Relaxed structures from a DFT study of an ordered alloy with Ge on 1 of 8 Al sites in AlN (P63mc); wurtzite structure, neutral Al7GeN8 cell of symmetry P3m1, in shear on (10-10) along [-12-10]

They can include metastable forms, forms that only their symmetry keeps from distorting, and reference structures, such as a clean host or a free molecule. Many lattices were held, and may come from another functional.

The crystal with its guest (Al7GeN8), relaxed in r2SCAN with the lattice free:
{"group": "P3m1", "cell": {"a": 6.261, "c": 5.071}, "sites": [["Al", "1c", "2/3", "1/3", 0.5045], ["Al", "3d", 0.1635, 0.327, 0.5007], ["Al", "3d", 0.3344, 0.1672, 0.0012], ["Ge", "1b", "1/3", "2/3", 0.0034], ["N", "1b", "1/3", "2/3", 0.5868], ["N", "1c", "2/3", "1/3", 0.1253], ["N", "3d", 0.1585, 0.3169, 0.1267], ["N", "3d", 0.3351, 0.1675, 0.6261]]}

The crystal with its guest (7 Al, 1 Ge and 8 N atoms), relaxed in r2SCAN with its shear strain held at 1.4% and its other strains free:
16
Lattice="-0.0473 5.0693 0 -3.0451 0.0244 5.4337 3.1969 0.0244 5.4337" pbc="T T T"
Al -0.028 2.559 1.827
N -0.033 4.477 1.819
Al 0.055 0.017 3.617
N 0.03 1.922 3.622
N -1.564 4.428 4.409
Al -1.542 2.543 4.493
Al 1.582 2.532 4.537
N 1.558 4.453 4.54
N 1.63 1.933 6.341
N -1.499 2.111 6.343
Ge -1.459 5.095 6.307
Al 1.61 5.097 6.338
Al 0.098 2.553 7.278
N 0.159 4.436 7.327
N 0.082 1.918 9.072
Al 0.062 5.091 9.068

The crystal with its guest (7 Al, 1 Ge and 8 N atoms), relaxed in r2SCAN with its shear strain held at 3.5% and its other strains free:
16
Lattice="-0.0642 5.0646 0 -2.9242 0.0349 5.4424 3.3038 0.0349 5.4424" pbc="T T T"
Al 0.003 2.565 1.828
N 0.011 4.492 1.807
Al 0.132 0.026 3.621
N 0.101 1.933 3.623
N -1.503 4.426 4.404
Al -1.463 2.546 4.5
Al 1.653 2.54 4.55
N 1.616 4.458 4.556
Ge -1.244 0.045 6.297
Al 1.791 0.042 6.351
N 1.762 1.948 6.356
N -1.362 2.11 6.352
Al 0.236 2.561 7.297
N 0.297 4.437 7.359
N 0.265 1.928 9.091
Al 0.229 5.1 9.087

The crystal with its guest (7 Al, 1 Ge and 8 N atoms), relaxed in r2SCAN with its shear strain held at 2.45% and its other strains free:
16
Lattice="-0.0578 5.0673 0 -2.9839 0.0303 5.4388 3.2496 0.0303 5.4388" pbc="T T T"
Al -0.014 2.564 1.828
N -0.01 4.487 1.811
Al 0.094 0.022 3.619
N 0.064 1.928 3.623
N -1.536 4.427 4.406
Al -1.504 2.545 4.497
Al 1.615 2.536 4.545
N 1.584 4.456 4.549
Ge -1.324 0.037 6.301
Al 1.724 0.036 6.345
N 1.694 1.942 6.35
N -1.432 2.112 6.348
Al 0.165 2.557 7.29
N 0.227 4.436 7.346
N 0.171 1.923 9.083
Al 0.142 5.096 9.079

The crystal with its guest (7 Al, 1 Ge and 8 N atoms), relaxed in r2SCAN with its shear strain held at 7% and its other strains free:
16
Lattice="-0.0759 5.0515 0 -2.724 0.0428 5.4627 3.4831 0.0428 5.4627" pbc="T T T"
Al 0.061 2.562 1.834
N 0.07 4.493 1.806
Al 0.261 0.032 3.633
N 0.234 1.938 3.629
N -1.383 4.42 4.414
Al -1.318 2.544 4.518
Al 1.789 2.541 4.574
N 1.734 4.454 4.585
Ge -0.993 0.056 6.301
Al 2.013 0.051 6.376
N 1.99 1.957 6.38
N -1.121 2.096 6.367
Al 0.479 2.563 7.332
N 0.531 4.435 7.406
N 0.585 1.937 9.124
Al 0.53 5.1 9.125

The crystal with its guest (7 Al, 1 Ge and 8 N atoms), relaxed in r2SCAN with its shear strain held at 10.5% and its other strains free:
16
Lattice="-0.0814 5.0344 0 -2.5222 0.0495 5.489 3.6609 0.0495 5.489" pbc="T T T"
Al 0.122 2.552 1.843
N 0.124 4.483 1.817
Al 0.391 0.034 3.65
N 0.372 1.94 3.636
N -1.251 4.413 4.439
Al -1.166 2.539 4.541
Al 1.931 2.538 4.601
N 1.862 4.447 4.62
Ge -0.753 0.059 6.319
N 2.222 1.963 6.406
N -0.875 2.084 6.387
Al 2.153 5.092 6.407
Al 0.724 2.563 7.372
N 0.766 4.433 7.455
N 0.913 1.946 9.162
Al 0.841 5.096 9.169

The crystal with its guest (7 Al, 1 Ge and 8 N atoms), relaxed in r2SCAN with its shear strain held at 14% and its other strains free:
16
Lattice="-0.0843 5.015 0 -2.3166 0.0552 5.5212 3.8348 0.0552 5.5212" pbc="T T T"
N 0.172 4.467 1.837
Al 0.182 2.538 1.856
N 0.513 1.939 3.646
Al 0.438 5.049 3.669
N -1.114 4.406 4.476
Al -1.009 2.533 4.573
Al 2.073 2.534 4.634
N 1.992 4.438 4.66
Ge -0.603 5.073 6.349
N 2.454 1.966 6.433
N -0.626 2.073 6.411
Al 2.371 5.076 6.442
Al 0.972 2.562 7.419
N 0.999 4.431 7.509
N 1.244 1.955 9.206
Al 1.158 5.088 9.22

The crystal with its guest (7 Al, 1 Ge and 8 N atoms), relaxed in r2SCAN with its shear strain held at 17.5% and its other strains free:
16
Lattice="-0.0839 4.9925 0 -2.107 0.0613 5.5569 4.0048 0.0613 5.5569" pbc="T T T"
Al 0.243 2.522 1.872
N 0.22 4.449 1.861
N 0.656 1.938 3.655
Al 0.57 5.026 3.688
N -0.969 4.397 4.522
Al -0.848 2.525 4.608
Al 2.214 2.528 4.669
N 2.123 4.428 4.705
N -0.373 2.062 6.437
Ge -0.367 5.048 6.385
N 2.685 1.969 6.462
Al 2.591 5.057 6.479
Al 1.221 2.558 7.472
N 1.234 4.428 7.569
N 1.578 1.965 9.252
Al 1.48 5.078 9.275

The crystal with its guest (7 Al, 1 Ge and 8 N atoms), relaxed in r2SCAN with its shear strain held at 21% and its other strains free:
16
Lattice="-0.0834 4.9672 0 -1.8945 0.064 5.5917 4.1719 0.064 5.5917" pbc="T T T"
Al 0.303 2.503 1.888
N 0.264 4.428 1.888
N 0.799 1.933 3.661
Al 0.702 4.998 3.705
Al -0.687 2.513 4.645
N -0.822 4.385 4.575
Al 2.353 2.517 4.704
N 2.254 4.413 4.748
Ge -0.131 5.015 6.421
N -0.117 2.05 6.46
N 2.916 1.966 6.485
Al 2.81 5.03 6.512
Al 1.47 2.547 7.524
N 1.468 4.418 7.628
N 1.913 1.968 9.294
Al 1.804 5.058 9.328

The crystal with its guest (7 Al, 1 Ge and 8 N atoms), relaxed in r2SCAN with its shear strain held at 28% and its other strains free:
16
Lattice="-0.0741 4.9031 0 -1.4597 0.0679 5.6529 4.4962 0.0679 5.6529" pbc="T T T"
Al 0.425 2.455 1.928
N 0.36 4.376 1.956
N 1.083 1.921 3.668
Al 0.974 4.923 3.733
Al -0.372 2.475 4.724
N -0.518 4.351 4.688
Al 2.617 2.479 4.773
N 2.517 4.374 4.827
N 0.408 2.026 6.493
N 3.386 1.958 6.512
Ge 0.365 4.932 6.49
Al 3.27 4.956 6.556
Al 1.968 2.513 7.617
N 1.946 4.389 7.726
N 2.583 1.97 9.352
Al 2.465 4.998 9.404

The crystal with its guest (7 Al, 1 Ge and 8 N atoms), relaxed in r2SCAN with its shear strain held at 24.5% and its other strains free:
16
Lattice="-0.0812 4.9374 0 -1.6781 0.0673 5.6261 4.335 0.0673 5.6261" pbc="T T T"
Al 0.364 2.481 1.908
N 0.311 4.404 1.922
N 0.94 1.929 3.667
Al 0.835 4.964 3.723
N -0.673 4.37 4.631
Al -0.529 2.497 4.686
Al 2.488 2.501 4.741
N 2.385 4.396 4.793
N 0.143 2.039 6.481
N 3.149 1.964 6.505
Ge 0.113 4.978 6.461
Al 3.035 4.998 6.541
Al 1.718 2.534 7.574
N 1.703 4.407 7.682
N 2.247 1.972 9.329
Al 2.131 5.033 9.374

The crystal with its guest (Al7GeN8), relaxed in PBEsol with the lattice free:
{"group": "P3m1", "cell": {"a": 6.276, "c": 5.071}, "sites": [["Al", "1b", "1/3", "2/3", 0.5049], ["Al", "3d", 0.0013, 0.5006, 0.0015], ["Al", "3d", 0.3403, 0.1701, 0.5007], ["Ge", "1a", 0, 0, 0.0012], ["N", "1a", 0, 0, 0.5929], ["N", "1b", "1/3", "2/3", 0.1255], ["N", "3d", 0.002, 0.501, 0.6258], ["N", "3d", 0.3471, 0.1736, 0.1252]]}

The crystal with its guest (7 Al, 1 Ge and 8 N atoms), relaxed in PBEsol with its shear strain held at 1.4% and its other strains free:
16
Lattice="-0.0315 5.0709 0 -3.0563 0.0136 5.443 3.2085 0.0136 5.443" pbc="T T T"
Al -0.024 2.55 1.831
N -0.029 4.469 1.827
N 0.042 1.915 3.63
Al 0.025 5.078 3.625
N -1.549 4.436 4.442
Al -1.535 2.538 4.498
Al 1.599 2.522 4.542
N 1.582 4.446 4.543
N 1.644 1.918 6.346
Ge -1.466 5.085 6.33
Al 1.631 5.082 6.347
N -1.494 2.079 6.352
Al 0.111 2.542 7.287
N 0.156 4.436 7.321
N 0.094 1.907 9.085
Al 0.082 5.077 9.081

The crystal with its guest (7 Al, 1 Ge and 8 N atoms), relaxed in PBEsol with its shear strain held at 3.5% and its other strains free:
16
Lattice="-0.0508 5.0677 0 -2.9339 0.0269 5.4537 3.3144 0.0269 5.4537" pbc="T T T"
Al 0.006 2.561 1.833
N 0.015 4.489 1.814
Al 0.135 0.019 3.629
N 0.111 1.928 3.632
N -1.489 4.434 4.433
Al -1.459 2.542 4.507
Al 1.668 2.532 4.558
N 1.636 4.453 4.562
Ge -1.262 0.034 6.32
N 1.774 1.939 6.365
N -1.357 2.086 6.363
Al 1.747 5.098 6.362
Al 0.247 2.553 7.311
N 0.294 4.441 7.358
N 0.275 1.921 9.108
Al 0.246 5.091 9.104

The crystal with its guest (7 Al, 1 Ge and 8 N atoms), relaxed in PBEsol with its shear strain held at 7% and its other strains free:
16
Lattice="-0.0649 5.055 0 -2.7318 0.0395 5.4752 3.4928 0.0395 5.4752" pbc="T T T"
Al 0.065 2.56 1.839
N 0.076 4.494 1.812
Al 0.265 0.028 3.64
N 0.243 1.937 3.637
N -1.371 4.428 4.438
Al -1.315 2.542 4.527
Al 1.8 2.538 4.584
N 1.749 4.455 4.595
Ge -1.004 0.049 6.321
Al 2.021 0.046 6.39
N 2.002 1.956 6.392
N -1.116 2.082 6.381
Al 0.486 2.561 7.348
N 0.528 4.443 7.409
N 0.594 1.937 9.145
Al 0.545 5.098 9.144

The crystal with its guest (7 Al, 1 Ge and 8 N atoms), relaxed in PBEsol with its shear strain held at 10.5% and its other strains free:
16
Lattice="-0.0728 5.0367 0 -2.5267 0.0457 5.5054 3.6682 0.0457 5.5054" pbc="T T T"
Al 0.125 2.549 1.85
N 0.129 4.484 1.824
N 0.38 1.94 3.646
Al 0.396 0.03 3.657
N -1.241 4.418 4.464
Al -1.163 2.536 4.556
Al 1.937 2.535 4.617
N 1.871 4.448 4.635
Ge -0.83 5.086 6.341
N 2.233 1.961 6.423
N -0.869 2.069 6.404
Al 2.17 5.088 6.425
Al 0.73 2.559 7.394
N 0.762 4.439 7.467
N 0.92 1.945 9.189
Al 0.853 5.091 9.195

The crystal with its guest (7 Al, 1 Ge and 8 N atoms), relaxed in PBEsol with its shear strain held at 14% and its other strains free:
16
Lattice="-0.0754 5.0143 0 -2.3195 0.0504 5.5395 3.8415 0.0504 5.5395" pbc="T T T"
N 0.178 4.466 1.844
Al 0.185 2.533 1.863
N 0.522 1.938 3.655
Al 0.452 5.043 3.676
N -1.102 4.408 4.503
Al -1.005 2.527 4.59
Al 2.078 2.529 4.65
N 1.999 4.437 4.679
N -0.617 2.056 6.43
Ge -0.595 5.059 6.372
N 2.464 1.963 6.452
Al 2.389 5.068 6.463
Al 0.978 2.554 7.445
N 0.995 4.433 7.525
N 1.253 1.952 9.236
Al 1.172 5.079 9.25

The crystal with its guest (7 Al, 1 Ge and 8 N atoms), relaxed in PBEsol with its shear strain held at 17.5% and its other strains free:
16
Lattice="-0.0745 4.9885 0 -2.1079 0.0571 5.576 4.0103 0.0571 5.576" pbc="T T T"
Al 0.247 2.515 1.878
N 0.227 4.446 1.869
N 0.666 1.937 3.663
Al 0.585 5.017 3.695
Al -0.845 2.517 4.627
N -0.957 4.398 4.552
Al 2.218 2.52 4.688
N 2.129 4.426 4.726
Ge -0.354 5.029 6.407
N -0.361 2.045 6.455
N 2.697 1.966 6.481
Al 2.61 5.046 6.5
Al 1.225 2.548 7.498
N 1.23 4.429 7.588
N 1.588 1.962 9.282
Al 1.495 5.065 9.307

The crystal with its guest (7 Al, 1 Ge and 8 N atoms), relaxed in PBEsol with its shear strain held at 21% and its other strains free:
16
Lattice="-0.0742 4.96 0 -1.8935 0.0601 5.6112 4.1764 0.0601 5.6112" pbc="T T T"
Al 0.307 2.493 1.897
N 0.271 4.422 1.898
N 0.811 1.932 3.671
Al 0.719 4.985 3.711
N -0.809 4.385 4.605
Al -0.684 2.503 4.664
Al 2.357 2.508 4.726
N 2.259 4.41 4.771
Ge -0.116 4.993 6.443
N -0.105 2.032 6.476
N 2.929 1.964 6.506
Al 2.83 5.015 6.534
Al 1.471 2.535 7.55
N 1.462 4.417 7.646
N 1.924 1.965 9.323
Al 1.819 5.042 9.358

The crystal with its guest (7 Al, 1 Ge and 8 N atoms), relaxed in PBEsol with its shear strain held at 28% and its other strains free:
16
Lattice="-0.0669 4.8852 0 -1.4558 0.0611 5.6726 4.4997 0.0611 5.6726" pbc="T T T"
Al 0.421 2.436 1.938
N 0.36 4.362 1.966
N 1.098 1.918 3.674
Al 0.996 4.895 3.733
Al -0.366 2.454 4.748
N -0.5 4.343 4.722
Al 2.618 2.461 4.797
N 2.521 4.363 4.853
N 0.42 2 6.508
N 3.395 1.951 6.53
Ge 0.379 4.894 6.507
Al 3.287 4.925 6.575
Al 1.964 2.488 7.648
N 1.935 4.376 7.748
N 2.599 1.963 9.381
Al 2.486 4.966 9.434

The crystal with its guest (7 Al, 1 Ge and 8 N atoms), relaxed in PBEsol with its shear strain held at 26.25% and its other strains free:
16
Lattice="-0.0702 4.9062 0 -1.5659 0.0614 5.6598 4.4195 0.0614 5.6598" pbc="T T T"
Al 0.393 2.452 1.926
N 0.337 4.378 1.948
N 1.026 1.922 3.675
Al 0.925 4.921 3.73
Al -0.444 2.469 4.727
N -0.578 4.355 4.693
Al 2.554 2.475 4.78
N 2.455 4.376 4.835
N 0.287 2.009 6.503
N 3.277 1.955 6.528
Ge 0.252 4.922 6.494
Al 3.169 4.951 6.57
Al 1.841 2.503 7.626
N 1.815 4.388 7.727
N 2.43 1.964 9.372
Al 2.317 4.989 9.421

The crystal with its guest (7 Al, 1 Ge and 8 N atoms), relaxed in PBEsol with its shear strain held at 24.5% and its other strains free:
16
Lattice="-0.0724 4.9254 0 -1.6755 0.0614 5.6452 4.3389 0.0614 5.6452" pbc="T T T"
Al 0.365 2.467 1.916
N 0.314 4.394 1.931
N 0.954 1.926 3.674
Al 0.855 4.944 3.725
Al -0.524 2.481 4.707
N -0.656 4.366 4.665
Al 2.489 2.487 4.763
N 2.389 4.388 4.815
N 0.156 2.017 6.497
N 3.161 1.959 6.523
Ge 0.128 4.948 6.48
Al 3.055 4.975 6.56
Al 1.718 2.515 7.602
N 1.696 4.399 7.702
N 2.261 1.965 9.359
Al 2.15 5.009 9.404

The crystal with its guest (Al7GeN8), relaxed in RPBE with the lattice free:
{"group": "P3m1", "cell": {"a": 6.35, "c": 5.139}, "sites": [["Al", "1b", "1/3", "2/3", 0.5045], ["Al", "3d", 0.001, 0.5005, 0.0012], ["Al", "3d", 0.3399, 0.1699, 0.5007], ["Ge", "1a", 0, 0, 0.0033], ["N", "1a", 0, 0, 0.5882], ["N", "1b", "1/3", "2/3", 0.125], ["N", "3d", 0.0018, 0.5009, 0.6259], ["N", "3d", 0.3505, 0.1752, 0.1266]]}

The crystal with its guest (7 Al, 1 Ge and 8 N atoms), relaxed in RPBE with its shear strain held at 1.4% and its other strains free:
16
Lattice="-0.0221 5.138 0 -3.0956 0.0056 5.5035 3.2496 0.0056 5.5035" pbc="T T T"
Al -0.018 2.575 1.849
N -0.052 4.508 1.864
N 0.049 1.932 3.67
Al 0.033 5.14 3.668
Al -1.545 2.568 4.55
N -1.558 4.488 4.484
Al 1.629 2.551 4.589
N 1.615 4.501 4.59
N 1.671 1.931 6.413
N -1.505 2.12 6.421
Ge -1.491 5.129 6.412
Al 1.659 5.14 6.417
Al 0.119 2.567 7.363
N 0.179 4.48 7.405
N 0.106 1.924 9.182
Al 0.098 5.136 9.18

The crystal with its guest (7 Al, 1 Ge and 8 N atoms), relaxed in RPBE with its shear strain held at 3.5% and its other strains free:
16
Lattice="-0.0442 5.1338 0 -2.9725 0.0195 5.5148 3.3575 0.0195 5.5148" pbc="T T T"
N -0.006 4.53 1.849
Al 0.011 2.586 1.852
Al 0.133 0.014 3.671
N 0.118 1.945 3.673
N -1.501 4.485 4.475
Al -1.469 2.573 4.559
Al 1.698 2.561 4.605
N 1.667 4.508 4.609
N 1.801 1.951 6.432
N -1.37 2.126 6.434
Ge -1.34 5.148 6.402
Al 1.773 5.154 6.434
Al 0.256 2.579 7.387
N 0.317 4.485 7.443
N 0.287 1.938 9.207
Al 0.261 5.149 9.204

The crystal with its guest (7 Al, 1 Ge and 8 N atoms), relaxed in RPBE with its shear strain held at 7% and its other strains free:
16
Lattice="-0.0617 5.1225 0 -2.7673 0.0327 5.537 3.5372 0.0327 5.537" pbc="T T T"
N 0.059 4.541 1.844
Al 0.068 2.588 1.859
Al 0.264 0.024 3.682
N 0.249 1.955 3.68
N -1.384 4.48 4.48
Al -1.325 2.574 4.578
Al 1.831 2.568 4.632
N 1.778 4.511 4.642
Ge -1.094 5.155 6.403
Al 2.042 0.038 6.463
N 2.029 1.969 6.461
N -1.129 2.122 6.453
Al 0.498 2.588 7.426
N 0.554 4.487 7.498
N 0.607 1.952 9.245
Al 0.558 5.157 9.246

The crystal with its guest (7 Al, 1 Ge and 8 N atoms), relaxed in RPBE with its shear strain held at 10.5% and its other strains free:
16
Lattice="-0.071 5.1069 0 -2.5596 0.0418 5.5657 3.7145 0.0418 5.5657" pbc="T T T"
Al 0.128 2.582 1.869
N 0.117 4.537 1.853
Al 0.395 0.029 3.699
N 0.386 1.96 3.687
N -1.255 4.473 4.502
Al -1.171 2.572 4.604
Al 1.969 2.569 4.662
N 1.9 4.507 4.682
Ge -0.853 5.148 6.418
N 2.26 1.979 6.49
N -0.881 2.112 6.475
Al 2.194 5.155 6.497
Al 0.746 2.591 7.472
N 0.79 4.487 7.555
N 0.935 1.963 9.289
Al 0.868 5.157 9.295

The crystal with its guest (7 Al, 1 Ge and 8 N atoms), relaxed in RPBE with its shear strain held at 14% and its other strains free:
16
Lattice="-0.075 5.0884 0 -2.3506 0.0461 5.5973 3.8905 0.0461 5.5973" pbc="T T T"
Al 0.19 2.571 1.88
N 0.167 4.524 1.871
N 0.527 1.959 3.694
Al 0.452 5.118 3.718
N -1.116 4.464 4.54
Al -1.013 2.564 4.635
Al 2.112 2.564 4.694
N 2.029 4.497 4.723
Ge -0.615 5.128 6.446
N 2.493 1.98 6.517
N -0.629 2.099 6.498
Al 2.413 5.139 6.532
Al 0.997 2.588 7.519
N 1.028 4.482 7.611
N 1.27 1.969 9.332
Al 1.187 5.147 9.347

The crystal with its guest (7 Al, 1 Ge and 8 N atoms), relaxed in RPBE with its shear strain held at 17.5% and its other strains free:
16
Lattice="-0.0779 5.0672 0 -2.1367 0.053 5.6328 4.0616 0.053 5.6328" pbc="T T T"
Al 0.252 2.557 1.896
N 0.218 4.509 1.893
N 0.67 1.958 3.703
Al 0.581 5.098 3.737
N -0.973 4.456 4.585
Al -0.852 2.558 4.669
Al 2.253 2.56 4.73
N 2.158 4.488 4.769
N 2.726 1.984 6.547
N -0.374 2.091 6.522
Ge -0.373 5.107 6.48
Al 2.631 5.124 6.569
Al 1.247 2.585 7.572
N 1.264 4.479 7.674
N 1.605 1.978 9.377
Al 1.509 5.138 9.403

The crystal with its guest (7 Al, 1 Ge and 8 N atoms), relaxed in RPBE with its shear strain held at 21% and its other strains free:
16
Lattice="-0.0781 5.0435 0 -1.9201 0.0585 5.6676 4.2299 0.0585 5.6676" pbc="T T T"
Al 0.315 2.541 1.913
N 0.267 4.491 1.92
N 0.815 1.956 3.711
Al 0.715 5.074 3.755
N -0.827 4.444 4.631
Al -0.689 2.548 4.705
Al 2.393 2.552 4.768
N 2.289 4.476 4.815
N -0.114 2.081 6.545
Ge -0.131 5.08 6.511
N 2.961 1.986 6.574
Al 2.853 5.103 6.604
Al 1.498 2.579 7.623
N 1.498 4.474 7.732
N 1.943 1.985 9.419
Al 1.834 5.124 9.454

The crystal with its guest (7 Al, 1 Ge and 8 N atoms), relaxed in RPBE with its shear strain held at 28% and its other strains free:
16
Lattice="-0.0717 4.9831 0 -1.4795 0.0611 5.7282 4.5593 0.0611 5.7282" pbc="T T T"
Al 0.436 2.497 1.948
N 0.364 4.44 1.983
N 1.101 1.944 3.713
Al 0.989 5.003 3.779
N -0.518 4.411 4.742
Al -0.369 2.512 4.779
Al 2.659 2.518 4.838
N 2.553 4.437 4.896
N 3.433 1.976 6.603
N 0.416 2.057 6.575
Ge 0.37 5.003 6.575
Al 3.313 5.032 6.652
Al 2.002 2.546 7.719
N 1.979 4.443 7.834
N 2.618 1.985 9.481
Al 2.502 5.067 9.534

The crystal with its guest (7 Al, 1 Ge and 8 N atoms), relaxed in RPBE with its shear strain held at 24.5% and its other strains free:
16
Lattice="-0.0752 5.0153 0 -1.7003 0.0624 5.7017 4.3952 0.0624 5.7017" pbc="T T T"
Al 0.376 2.521 1.93
N 0.315 4.468 1.951
N 0.958 1.952 3.714
Al 0.851 5.042 3.77
Al -0.527 2.534 4.744
N -0.672 4.431 4.689
Al 2.528 2.539 4.804
N 2.421 4.459 4.859
Ge 0.117 5.047 6.549
N 3.196 1.985 6.593
N 0.15 2.072 6.565
Al 3.08 5.074 6.633
Al 1.752 2.568 7.676
N 1.738 4.464 7.788
N 2.281 1.989 9.457
Al 2.167 5.102 9.503
